Relaxed structures: Imma NiFe2O4(100) [spinel (110)] on F-43m GaAs(110)

1 cell of NiFe2O4(100) on 2 of GaAs(110), with [010] along [001]; the film is strained by −3.0% and −3.7% in the plane and +2.8% along its normal. The learned potential PET-MAD placed the film on the substrate, for up to three pairs of terminations. DFT then relaxed up to 6 Å on each side of the interface, with the rest of the substrate held and the rest of the film rigid, and the same atoms of each slab alone.

The strained slab of Imma NiFe2O4(100) [spinel (110)] alone (32 Fe, 16 Ni and 64 O atoms), relaxed in r2SCAN+rVV10:
112
Lattice="0 5.6497 0 -7.9899 0 0 0 0 38.4" pbc="T T F"
O -3.038 1.078 7.048
O -7.437 1.08 7.198
Fe -1.282 1.08 7.258
Fe -4.165 1.082 8.493
Ni -7.161 2.428 8.643
O -1.205 2.465 8.624
O -1.204 5.348 8.627
Ni -7.161 5.385 8.646
O -5.224 2.55 8.66
O -5.224 5.265 8.665
Fe -2.289 3.906 8.798
O -7.195 3.906 10.001
Fe -5.243 3.905 9.988
O -7.302 1.084 10.098
O -3.189 1.085 10.163
Fe -1.272 1.083 10.206
O -3.303 3.906 10.273
Fe -0.12 3.905 11.64
Fe -6.287 1.087 11.672
O -1.246 2.432 11.652
Ni -3.26 2.484 11.665
O -5.242 2.594 11.658
O -5.25 5.224 11.66
Ni -3.261 5.333 11.651
O -1.238 5.385 11.653
O -3.168 1.065 13.095
O -3.315 3.928 13.096
O -7.31 1.103 13.244
Fe -1.244 1.084 13.171
O -7.162 3.89 13.243
Fe -5.239 3.91 13.17
Fe -4.134 1.042 14.677
O -1.245 2.433 14.677
Ni -7.237 2.497 14.678
O -5.239 2.561 14.677
Fe -2.35 3.952 14.678
O -5.205 5.199 14.677
Ni -7.236 5.323 14.677
O -1.278 5.445 14.678
O -7.31 1.103 16.111
O -7.163 3.89 16.11
Fe -1.244 1.085 16.185
Fe -5.239 3.909 16.186
O -3.167 1.065 16.259
O -3.315 3.928 16.259
Fe -6.345 1.127 17.693
O -1.21 2.374 17.692
Ni -3.241 2.498 17.692
O -5.273 2.62 17.692
Fe -0.139 3.867 17.692
O -5.24 5.258 17.692
Ni -3.242 5.322 17.693
O -1.244 5.386 17.692
O -3.168 1.065 19.125
O -3.315 3.928 19.126
Fe -1.244 1.084 19.201
Fe -5.239 3.91 19.2
O -7.31 1.103 19.274
O -7.162 3.89 19.274
Fe -4.134 1.042 20.707
O -1.245 2.433 20.707
Ni -7.237 2.497 20.708
O -5.239 2.561 20.707
Fe -2.35 3.952 20.708
O -5.205 5.199 20.707
Ni -7.236 5.323 20.707
O -1.278 5.445 20.708
O -7.31 1.103 22.141
O -7.163 3.89 22.14
Fe -1.244 1.085 22.215
Fe -5.239 3.909 22.216
O -3.167 1.065 22.289
O -3.315 3.928 22.289
Fe -6.345 1.127 23.723
O -1.21 2.374 23.723
Ni -3.241 2.498 23.723
O -5.273 2.62 23.723
Fe -0.139 3.867 23.722
O -5.24 5.258 23.722
Ni -3.242 5.322 23.723
O -1.244 5.386 23.722
O -3.168 1.065 25.155
Fe -1.244 1.084 25.231
Fe -5.239 3.91 25.23
O -3.315 3.928 25.156
O -7.31 1.103 25.304
O -7.162 3.89 25.304
O -1.284 2.388 26.73
Ni -7.27 2.517 26.727
O -5.217 2.562 26.721
Fe -2.319 3.913 26.728
Ni -7.265 5.302 26.706
O -5.224 5.253 26.723
O -1.274 5.432 26.734
Fe -4.078 1.08 26.756
O -7.335 1.08 28.08
O -7.095 3.911 28.194
Fe -5.207 3.908 28.167
O -3.331 3.91 28.284
O -3.202 1.082 28.407
Fe -1.249 1.078 28.37
Fe -6.17 1.083 29.38
O -1.207 2.435 29.697
O -5.2 2.528 29.712
O -5.201 5.288 29.721
O -1.209 5.377 29.704
Ni -3.13 2.592 29.788
Fe -0.141 3.907 29.819
Ni -3.132 5.224 29.793
Fe -5.375 3.905 31.113
O -3.594 3.904 31.237
O -7.111 3.896 31.363
